Relaxed structures: I-4 ZnGa2S4(100) on Pmc21 AlInN2(010) [wurtzite (10-10)]

1 cell of ZnGa2S4(100) on 3 of AlInN2(010), with [010] along [001]; the film is strained by +1.7% and −4.6% in the plane and +2.0% along its normal. The learned potential PET-MAD placed the film on the substrate, for up to three pairs of terminations. DFT then relaxed up to 6 Å on each side of the interface, with the rest of the substrate held and the rest of the film rigid, and the same atoms of each slab alone.

The strained slab of I-4 ZnGa2S4(100) alone (14 Ga, 28 S and 7 Zn atoms), relaxed in r2SCAN+rVV10:
49
Lattice="0 5.3682 0 -9.8641 0 0 0 0 33.6" pbc="T T F"
S -1.799 2.991 7.175
S -8.963 0.359 7.281
Ga -0.502 1.725 8.378
Zn -2.501 4.076 8.943
Ga -8.242 4.704 9.037
S -6.497 0.365 10.014
S -9.137 2.961 10.016
S -1.548 0.427 10.056
S -4.211 2.966 10.058
Zn -7.792 1.721 11.443
Ga -2.89 1.664 11.4
Ga -5.347 4.364 11.427
S -9.121 0.294 12.743
S -1.596 3.041 12.697
S -4.192 0.403 12.774
S -6.503 3.025 12.843
Ga -0.427 1.694 14.102
Ga -7.826 4.379 14.106
Zn -2.893 4.373 14.11
S -6.521 0.367 15.393
S -4.203 2.973 15.438
S -1.59 0.343 15.507
S -9.126 3.086 15.462
Zn -7.825 1.689 16.803
Ga -2.894 1.695 16.799
Ga -5.359 4.378 16.795
S -9.135 0.289 18.131
S -1.589 3.051 18.086
S -4.194 0.402 18.155
S -6.522 3.027 18.2
Ga -0.427 1.694 19.488
Ga -7.826 4.379 19.492
Zn -2.893 4.373 19.496
S -6.512 0.363 20.757
S -4.191 2.983 20.829
S -9.123 3.09 20.85
S -1.594 0.345 20.898
Zn -7.802 1.667 22.156
Ga -2.884 1.72 22.196
Ga -5.347 4.396 22.169
S -4.21 0.424 23.538
S -1.555 2.966 23.547
S -9.143 0.422 23.581
S -6.499 3.021 23.576
Ga -8.236 4.044 24.559
Zn -2.518 4.686 24.66
Ga -0.501 1.663 25.203
S -8.961 3.027 26.317
S -1.797 0.397 26.416
